Relaxed structures from a DFT study of Ru(EtCp)2 adsorbed on Ir(111), with a quarter layer of O in fcc hollows (2×2)

They can include metastable forms and reference structures, such as a clean host or a free molecule. Learned potentials proposed many of the starting structures, and made any amorphous part.

A slab (C14H18Ir64O4Ru), relaxed in r2SCAN+rVV10 with the first 32 atoms held:
101
Lattice="10.8437 0 0 -5.4218 9.3909 0 0 0 32" pbc="T T F"
Ir 0 1.565 5
Ir 2.711 1.565 5
Ir 5.422 1.565 5
Ir 8.133 1.565 5
Ir -1.355 3.913 5
Ir 1.355 3.913 5
Ir 4.066 3.913 5
Ir 6.777 3.913 5
Ir -2.711 6.261 5
Ir 0 6.261 5
Ir 2.711 6.261 5
Ir 5.422 6.261 5
Ir -4.066 8.608 5
Ir -1.355 8.608 5
Ir 1.355 8.608 5
Ir 4.066 8.608 5
Ir 1.355 0.783 7.213
Ir 4.066 0.783 7.213
Ir 6.777 0.783 7.213
Ir 9.488 0.783 7.213
Ir 0 3.13 7.213
Ir 2.711 3.13 7.213
Ir 5.422 3.13 7.213
Ir 8.133 3.13 7.213
Ir -1.355 5.478 7.213
Ir 1.355 5.478 7.213
Ir 4.066 5.478 7.213
Ir 6.777 5.478 7.213
Ir -2.711 7.826 7.213
Ir 0 7.826 7.213
Ir 2.711 7.826 7.213
Ir 5.422 7.826 7.213
Ir 5.428 -0.001 9.378
Ir -1.353 2.349 9.382
Ir 1.363 2.348 9.402
Ir 6.777 2.349 9.403
Ir 4.069 2.358 9.4
Ir -2.707 4.689 9.38
Ir 0.002 4.69 9.383
Ir 2.722 4.689 9.393
Ir 5.414 4.687 9.405
Ir -4.064 7.044 9.382
Ir -1.351 7.04 9.4
Ir 1.362 7.044 9.381
Ir 4.071 7.037 9.402
Ir -5.414 9.387 9.379
Ir -2.71 9.388 9.38
Ir 2.712 9.388 9.383
Ir 0.045 1.589 11.628
Ir 2.65 1.593 11.618
Ir 5.483 1.585 11.611
Ir 8.087 1.593 11.637
Ir 1.341 3.849 11.623
Ir -1.353 3.912 11.562
Ir 6.791 3.855 11.628
Ir -2.658 6.289 11.637
Ir -0.057 6.292 11.633
Ir 2.757 6.306 11.611
Ir 5.379 6.304 11.617
Ir -1.354 8.536 11.627
Ir -4.062 8.61 11.563
Ir 1.356 8.608 11.558
Ir 4.069 8.556 11.631
Ir 4.072 3.917 11.698
O 4.064 0.766 12.838
O 9.492 0.781 12.87
O 1.353 5.484 12.851
O 6.78 5.482 12.858
H 2.947 3.564 13.798
C 4.143 3.987 13.798
H 3.591 6.129 14.302
H 2.444 0.21 14.424
H 5.037 1.995 14.402
H 0.606 2.291 14.502
C 4.064 5.21 14.617
C 4.831 3.02 14.669
H -4.678 9.292 14.799
H 0.354 4.86 15.234
C -3.656 9.197 15.177
H -3.439 8.132 15.282
C 0.964 2.712 15.434
H 7.724 2.674 15.619
Ru 2.958 3.643 15.609
C 0.835 4.087 15.815
C 5.181 3.631 15.892
C 4.697 4.979 15.856
C 1.676 2.004 16.444
C 1.942 0.532 16.505
H 7.782 4.22 16.46
C 7.516 3.167 16.571
H 4.797 5.699 16.656
H 2.951 0.369 16.895
C 6.037 3.014 16.947
H 5.788 1.955 17.047
C 1.48 4.239 17.078
H 1.258 0.106 17.251
H 8.16 2.728 17.334
C 2.014 2.963 17.453
H 1.565 5.156 17.642
H 5.839 3.488 17.913
H 2.569 2.748 18.355

A slab (C14H18Ir64O4Ru), relaxed in r2SCAN+rVV10 with the first 32 atoms held:
101
Lattice="10.8437 0 0 -5.4218 9.3909 0 0 0 32" pbc="T T F"
Ir 0 1.565 5
Ir 2.711 1.565 5
Ir 5.422 1.565 5
Ir 8.133 1.565 5
Ir -1.355 3.913 5
Ir 1.355 3.913 5
Ir 4.066 3.913 5
Ir 6.777 3.913 5
Ir -2.711 6.261 5
Ir 0 6.261 5
Ir 2.711 6.261 5
Ir 5.422 6.261 5
Ir -4.066 8.608 5
Ir -1.355 8.608 5
Ir 1.355 8.608 5
Ir 4.066 8.608 5
Ir 1.355 0.783 7.213
Ir 4.066 0.783 7.213
Ir 6.777 0.783 7.213
Ir 9.488 0.783 7.213
Ir 0 3.13 7.213
Ir 2.711 3.13 7.213
Ir 5.422 3.13 7.213
Ir 8.133 3.13 7.213
Ir -1.355 5.478 7.213
Ir 1.355 5.478 7.213
Ir 4.066 5.478 7.213
Ir 6.777 5.478 7.213
Ir -2.711 7.826 7.213
Ir 0 7.826 7.213
Ir 2.711 7.826 7.213
Ir 5.422 7.826 7.213
Ir -1.352 2.349 9.382
Ir 1.363 2.348 9.403
Ir 6.776 2.348 9.402
Ir 4.069 2.357 9.399
Ir -2.706 4.691 9.378
Ir 0.004 4.689 9.385
Ir 2.724 4.688 9.399
Ir 5.415 4.688 9.398
Ir -4.064 7.045 9.38
Ir -1.35 7.041 9.402
Ir 1.363 7.043 9.385
Ir 4.069 7.037 9.4
Ir -5.415 9.387 9.38
Ir -2.711 9.388 9.381
Ir 0.007 9.389 9.378
Ir 2.711 9.387 9.382
Ir 0.046 1.591 11.632
Ir 2.655 1.583 11.611
Ir 5.477 1.583 11.62
Ir 8.088 1.592 11.631
Ir 1.339 3.849 11.625
Ir -1.357 3.913 11.561
Ir 6.786 3.851 11.616
Ir -2.649 6.296 11.63
Ir -0.054 6.293 11.639
Ir 2.759 6.305 11.627
Ir 5.372 6.305 11.604
Ir -1.352 8.547 11.634
Ir -4.064 8.607 11.562
Ir 1.357 8.61 11.561
Ir 4.067 8.556 11.633
Ir 4.061 3.914 11.697
O 6.784 5.489 12.838
O 4.066 0.777 12.858
O 9.488 0.782 12.869
O 1.354 5.479 12.854
H 5.029 3.248 13.794
C 3.974 3.972 13.792
H 8.095 4.09 14.254
H 5.06 5.889 14.325
H 6.977 1.479 14.392
H 2.594 2.268 14.37
C 4.366 5.118 14.625
C 3.057 3.202 14.651
H -1.129 2.351 15.005
H -0.412 3.962 15.038
C 8.285 3.954 15.322
C 6.699 1.882 15.359
C -1.174 3.326 15.497
H 2.997 7.681 15.535
Ru 5.015 3.284 15.593
H -2.591 4.952 15.769
C 7.198 3.111 15.908
C 2.9 3.876 15.88
C 3.699 5.064 15.87
H 5.199 0.398 16.084
C 5.749 1.312 16.248
H 1.716 6.856 16.42
C 2.73 7.253 16.504
H -0.926 3.19 16.553
H 2.282 3.546 16.703
C 3.718 6.147 16.896
H 4.726 6.562 16.971
C 6.529 3.292 17.161
H 2.728 8.055 17.244
C 5.635 2.192 17.369
H 6.677 4.126 17.832
H 3.461 5.736 17.877
H 4.987 2.051 18.22

A slab (C14H18Ir64O4Ru), relaxed in r2SCAN+rVV10 with the first 32 atoms held:
101
Lattice="10.8437 0 0 -5.4218 9.3909 0 0 0 32" pbc="T T F"
Ir 0 1.565 5
Ir 2.711 1.565 5
Ir 5.422 1.565 5
Ir 8.133 1.565 5
Ir -1.355 3.913 5
Ir 1.355 3.913 5
Ir 4.066 3.913 5
Ir 6.777 3.913 5
Ir -2.711 6.261 5
Ir 0 6.261 5
Ir 2.711 6.261 5
Ir 5.422 6.261 5
Ir -4.066 8.608 5
Ir -1.355 8.608 5
Ir 1.355 8.608 5
Ir 4.066 8.608 5
Ir 1.355 0.783 7.213
Ir 4.066 0.783 7.213
Ir 6.777 0.783 7.213
Ir 9.488 0.783 7.213
Ir 0 3.13 7.213
Ir 2.711 3.13 7.213
Ir 5.422 3.13 7.213
Ir 8.133 3.13 7.213
Ir -1.355 5.478 7.213
Ir 1.355 5.478 7.213
Ir 4.066 5.478 7.213
Ir 6.777 5.478 7.213
Ir -2.711 7.826 7.213
Ir 0 7.826 7.213
Ir 2.711 7.826 7.213
Ir 5.422 7.826 7.213
Ir 5.429 0 9.38
Ir -1.352 2.349 9.383
Ir 1.364 2.346 9.402
Ir 6.776 2.349 9.403
Ir 4.069 2.359 9.406
Ir -2.706 4.69 9.377
Ir 0.003 4.689 9.383
Ir 2.723 4.689 9.394
Ir 5.415 4.688 9.399
Ir -4.063 7.045 9.381
Ir -1.352 7.042 9.4
Ir 1.361 7.043 9.382
Ir 4.071 7.036 9.401
Ir -5.414 9.387 9.378
Ir -2.711 9.389 9.383
Ir 2.711 9.388 9.381
Ir 0.045 1.588 11.634
Ir 2.651 1.586 11.627
Ir 5.478 1.579 11.62
Ir 8.085 1.592 11.635
Ir 1.341 3.842 11.613
Ir -1.354 3.914 11.558
Ir 6.792 3.857 11.61
Ir -2.657 6.293 11.632
Ir -0.067 6.3 11.628
Ir 2.768 6.305 11.619
Ir 5.376 6.301 11.619
Ir -1.355 8.549 11.636
Ir -4.066 8.606 11.564
Ir 1.358 8.605 11.559
Ir 4.067 8.558 11.625
Ir 4.069 3.906 11.704
O 1.342 5.487 12.829
O 4.063 0.779 12.858
O 9.486 0.78 12.869
O 6.784 5.481 12.855
C 4.077 3.828 13.805
H 4.28 5.09 13.784
H 6.217 3.288 14.325
H 1.905 4.032 14.396
H 4.356 7.781 14.436
H 1.523 7.098 14.463
C 5.184 3.329 14.638
H 2.176 8.734 14.618
C 2.895 3.715 14.677
C 1.581 7.966 15.121
H 6.704 6.715 15.177
H 0.572 8.363 15.245
C 4.542 7.273 15.373
Ru 4.35 5.081 15.586
C 5.796 6.699 15.761
C 4.675 2.927 15.892
C 3.26 3.152 15.92
H 0.44 3.251 16.083
C 3.575 7.035 16.392
C 2.187 7.585 16.466
H 5.258 2.518 16.705
H 2.166 1.703 16.977
C 2.334 2.786 17.034
C 0.995 3.509 16.986
H 1.14 4.591 16.991
C 5.606 6.086 17.035
H 1.544 6.866 16.983
H 2.227 8.47 17.115
C 4.235 6.274 17.41
H 6.356 5.56 17.604
H 0.379 3.239 17.844
H 2.835 2.964 17.99
H 3.772 5.922 18.321

A slab (C14H18Ir64O4Ru), relaxed in r2SCAN+rVV10 with the first 32 atoms held:
101
Lattice="10.8437 0 0 -5.4218 9.3909 0 0 0 32" pbc="T T F"
Ir 0 1.565 5
Ir 2.711 1.565 5
Ir 5.422 1.565 5
Ir 8.133 1.565 5
Ir -1.355 3.913 5
Ir 1.355 3.913 5
Ir 4.066 3.913 5
Ir 6.777 3.913 5
Ir -2.711 6.261 5
Ir 0 6.261 5
Ir 2.711 6.261 5
Ir 5.422 6.261 5
Ir -4.066 8.608 5
Ir -1.355 8.608 5
Ir 1.355 8.608 5
Ir 4.066 8.608 5
Ir 1.355 0.783 7.213
Ir 4.066 0.783 7.213
Ir 6.777 0.783 7.213
Ir 9.488 0.783 7.213
Ir 0 3.13 7.213
Ir 2.711 3.13 7.213
Ir 5.422 3.13 7.213
Ir 8.133 3.13 7.213
Ir -1.355 5.478 7.213
Ir 1.355 5.478 7.213
Ir 4.066 5.478 7.213
Ir 6.777 5.478 7.213
Ir -2.711 7.826 7.213
Ir 0 7.826 7.213
Ir 2.711 7.826 7.213
Ir 5.422 7.826 7.213
Ir -1.35 2.35 9.382
Ir 1.359 2.345 9.397
Ir 4.07 2.349 9.384
Ir 6.782 2.346 9.397
Ir -2.703 4.691 9.379
Ir 0 4.691 9.382
Ir 2.718 4.692 9.381
Ir 5.423 4.692 9.386
Ir -4.063 7.044 9.384
Ir -1.352 7.04 9.398
Ir 1.36 7.044 9.385
Ir 4.07 7.041 9.401
Ir -5.415 9.386 9.38
Ir -2.712 9.385 9.381
Ir 0.007 9.387 9.379
Ir 2.712 9.387 9.385
Ir 0.051 1.598 11.634
Ir 2.638 1.6 11.627
Ir 5.488 1.603 11.622
Ir 8.076 1.601 11.635
Ir 1.353 3.845 11.63
Ir 6.781 3.848 11.633
Ir -1.354 3.912 11.563
Ir 4.067 3.912 11.565
Ir -2.655 6.29 11.634
Ir -0.062 6.295 11.633
Ir 2.772 6.297 11.635
Ir 5.362 6.296 11.638
Ir -1.36 8.532 11.626
Ir 4.067 8.544 11.635
Ir -4.065 8.608 11.563
Ir 1.356 8.608 11.563
O 4.06 0.782 12.813
O 9.486 0.784 12.848
O 1.358 5.479 12.834
O 6.778 5.477 12.846
H 4.242 3.147 13.805
H 0.792 9.25 13.868
H 2.273 1.394 14.61
H -1.731 8.41 14.646
H 1.237 3.707 14.678
H -0.197 6.404 14.715
C 4.37 3.204 14.885
C 0.871 9.37 14.946
H 0.099 2.44 15.149
H 6.276 4.356 15.09
H 8.209 1.11 15.169
H -1.845 5.998 15.204
C 1.023 2.95 15.435
C 2.179 1.952 15.548
C -0.959 6.575 15.48
C 7.347 0.652 15.63
C 5.457 3.833 15.561
C -1.293 8.065 15.589
C 3.477 2.629 15.844
C -0.085 8.889 15.894
Ru 5.453 1.689 16.032
H 1.964 1.217 16.329
H 0.855 3.467 16.383
H -0.572 6.188 16.425
H -2.049 8.226 16.363
C 7.052 0.592 17.026
C 5.246 3.652 16.961
C 4.032 2.914 17.134
C 0.397 9.274 17.187
H 7.65 1.011 17.82
H 5.892 4.003 17.751
H 3.603 2.613 18.078
H -0.096 9.066 18.125

The free adsorbate (C14H18Ru), relaxed in r2SCAN+rVV10:
33
C14H18Ru
Ru -0.487 -0.843 -0.177
C 1.205 -2.156 -0.57
C 1.673 -0.959 0.062
C 2.702 -0.018 -0.475
C 4.121 -0.445 -0.094
C 1.055 -0.895 1.353
C 0.207 -2.034 1.508
C 0.3 -2.816 0.317
H 1.491 -2.496 -1.555
H 2.61 0.034 -1.563
H 2.503 0.988 -0.096
H 4.237 -0.482 0.991
H 4.862 0.25 -0.492
H 4.344 -1.44 -0.484
H 1.208 -0.111 2.081
H -0.395 -2.266 2.374
H -0.219 -3.741 0.123
C -2.531 -0.138 0.087
C -1.657 0.989 -0.055
C -1.493 2.111 0.918
C -2.512 3.228 0.678
C -1.056 0.895 -1.352
C -1.546 -0.282 -1.996
C -2.46 -0.922 -1.105
H -3.137 -0.353 0.954
H -1.599 1.725 1.935
H -0.479 2.511 0.839
H -3.531 2.85 0.775
H -2.406 3.639 -0.327
H -2.381 4.041 1.394
H -0.35 1.6 -1.766
H -1.277 -0.626 -2.983
H -3.002 -1.835 -1.299

A slab (C14H18Ir64O4Ru), relaxed in rev-vdW-DF2 with the first 32 atoms held:
101
Lattice="10.9141 0 0 -5.4571 9.4519 0 0 0 32.208" pbc="T T F"
Ir 0 1.575 5.032
Ir 2.729 1.575 5.032
Ir 5.457 1.575 5.032
Ir 8.186 1.575 5.032
Ir -1.364 3.938 5.032
Ir 1.364 3.938 5.032
Ir 4.092 3.938 5.032
Ir 6.821 3.938 5.032
Ir -2.729 6.302 5.032
Ir 0 6.302 5.032
Ir 2.729 6.302 5.032
Ir 5.457 6.302 5.032
Ir -4.092 8.664 5.032
Ir -1.364 8.664 5.032
Ir 1.364 8.664 5.032
Ir 4.092 8.664 5.032
Ir 1.364 0.788 7.26
Ir 4.092 0.788 7.26
Ir 6.821 0.788 7.26
Ir 9.55 0.788 7.26
Ir 0 3.15 7.26
Ir 2.729 3.15 7.26
Ir 5.457 3.15 7.26
Ir 8.186 3.15 7.26
Ir -1.364 5.514 7.26
Ir 1.364 5.514 7.26
Ir 4.092 5.514 7.26
Ir 6.821 5.514 7.26
Ir -2.729 7.877 7.26
Ir 0 7.877 7.26
Ir 2.729 7.877 7.26
Ir 5.457 7.877 7.26
Ir -1.362 2.364 9.444
Ir -2.725 4.722 9.439
Ir 0.004 4.721 9.446
Ir -4.091 7.09 9.442
Ir 1.371 7.088 9.446
Ir -5.452 9.449 9.442
Ir -2.729 9.45 9.442
Ir 0.005 9.45 9.439
Ir 2.729 9.449 9.444
Ir 1.371 2.363 9.47
Ir 4.095 2.372 9.461
Ir 6.82 2.363 9.47
Ir 2.741 4.719 9.461
Ir 5.449 4.718 9.461
Ir -1.359 7.087 9.469
Ir 4.095 7.084 9.468
Ir -1.367 3.938 11.634
Ir -4.091 8.662 11.636
Ir 1.365 8.665 11.636
Ir 0.04 1.599 11.704
Ir 2.676 1.588 11.682
Ir 5.508 1.59 11.692
Ir 8.144 1.599 11.705
Ir 1.344 3.882 11.694
Ir 6.829 3.882 11.69
Ir -2.672 6.333 11.703
Ir -0.05 6.331 11.712
Ir 2.771 6.344 11.701
Ir 5.415 6.341 11.678
Ir -1.362 8.607 11.707
Ir 4.093 8.616 11.706
Ir 4.085 3.938 11.769
O 1.361 5.516 12.948
O 6.835 5.522 12.936
O 4.091 0.78 12.952
O 9.55 0.786 12.962
H 4.992 3.219 13.877
C 3.98 3.987 13.882
H 2.494 2.348 14.434
H 8.097 3.889 14.402
H 5.156 5.857 14.432
H 6.843 1.353 14.544
C 3.003 3.265 14.724
C 4.41 5.12 14.721
H 9.663 2.143 15.291
H -0.505 3.756 15.301
C 6.567 1.776 15.512
C 8.242 3.789 15.49
H 3.157 7.776 15.569
C -1.303 3.143 15.749
Ru 4.945 3.257 15.716
C 2.847 3.957 15.95
H -2.701 4.812 15.9
C 3.707 5.11 15.953
C 7.113 2.99 16.065
H 4.987 0.352 16.226
C 5.577 1.25 16.394
H 1.793 7.02 16.415
C 2.832 7.364 16.536
H -1.104 3.042 16.828
H 2.184 3.665 16.762
C 3.748 6.206 16.97
H 4.782 6.572 17.076
C 6.432 3.206 17.313
H 2.844 8.176 17.278
C 5.485 2.142 17.512
H 6.611 4.04 17.99
H 3.436 5.819 17.954
H 4.817 2.031 18.363

A slab (C14H18Ir64O4Ru), relaxed in vdW-DF2 with the first 32 atoms held:
101
Lattice="11.2731 0 0 -5.6365 9.7628 0 0 0 33.2672" pbc="T T F"
Ir 0 1.627 5.198
Ir 2.818 1.627 5.198
Ir 5.637 1.627 5.198
Ir 8.455 1.627 5.198
Ir -1.409 4.068 5.198
Ir 1.409 4.068 5.198
Ir 4.227 4.068 5.198
Ir 7.045 4.068 5.198
Ir -2.818 6.509 5.198
Ir 0 6.509 5.198
Ir 2.818 6.509 5.198
Ir 5.637 6.509 5.198
Ir -4.227 8.949 5.198
Ir -1.409 8.949 5.198
Ir 1.409 8.949 5.198
Ir 4.227 8.949 5.198
Ir 1.409 0.814 7.499
Ir 4.227 0.814 7.499
Ir 7.045 0.814 7.499
Ir 9.864 0.814 7.499
Ir 0 3.254 7.499
Ir 2.818 3.254 7.499
Ir 5.637 3.254 7.499
Ir 8.455 3.254 7.499
Ir -1.409 5.695 7.499
Ir 1.409 5.695 7.499
Ir 4.227 5.695 7.499
Ir 7.045 5.695 7.499
Ir -2.818 8.136 7.499
Ir 0 8.136 7.499
Ir 2.818 8.136 7.499
Ir 5.637 8.136 7.499
Ir -1.406 2.441 9.746
Ir 4.23 2.441 9.747
Ir -2.81 4.878 9.74
Ir 0.001 4.88 9.747
Ir 2.824 4.878 9.74
Ir 5.637 4.88 9.745
Ir -4.225 7.324 9.746
Ir 1.411 7.323 9.747
Ir -5.629 9.759 9.742
Ir -2.817 9.761 9.747
Ir 0.007 9.758 9.742
Ir 2.819 9.76 9.746
Ir 1.409 2.441 9.772
Ir 7.046 2.44 9.768
Ir -1.409 7.323 9.773
Ir 4.228 7.322 9.77
Ir -1.407 4.068 12.006
Ir 4.229 4.068 12.002
Ir -4.225 8.949 12.008
Ir 1.412 8.948 12.009
Ir 0.091 1.682 12.116
Ir 2.717 1.685 12.116
Ir 5.73 1.679 12.112
Ir 8.359 1.683 12.105
Ir 1.409 3.962 12.114
Ir 7.048 3.961 12.103
Ir -2.727 6.564 12.114
Ir -0.1 6.568 12.118
Ir 2.911 6.565 12.111
Ir 5.538 6.569 12.107
Ir -1.409 8.846 12.118
Ir 4.227 8.846 12.113
O 4.225 0.82 13.262
O 9.864 0.814 13.261
O 1.409 5.697 13.256
O 7.041 5.692 13.256
H 4.748 4.109 14.549
H 8.058 2.13 14.946
H -2.646 4.897 15.196
H -0.496 3.561 15.345
H 3.485 7.016 15.306
H 5.951 6.407 15.512
C 4.563 3.979 15.608
H -0.202 5.289 15.574
H 3.724 1.901 15.711
H 4.452 8.359 15.933
C 7.965 2.265 16.013
C -0.687 4.411 16.007
C 4.018 2.804 16.225
C -2.212 4.648 16.169
C 4.095 7.349 16.151
C 5.288 6.383 16.382
C 4.825 4.967 16.619
H 7.081 0.314 16.682
C 8.361 3.44 16.742
H -2.383 5.513 16.819
C 7.447 1.297 16.935
Ru 6.115 3.126 17
H -0.218 4.196 16.971
H 3.452 7.393 17.034
H 5.874 6.728 17.241
C 3.947 3.053 17.636
C 4.446 4.379 17.878
C 8.073 3.186 18.13
C 7.512 1.869 18.251
H 3.579 2.369 18.384
H 4.513 4.865 18.839
H 8.264 3.871 18.942
H 7.206 1.39 19.167
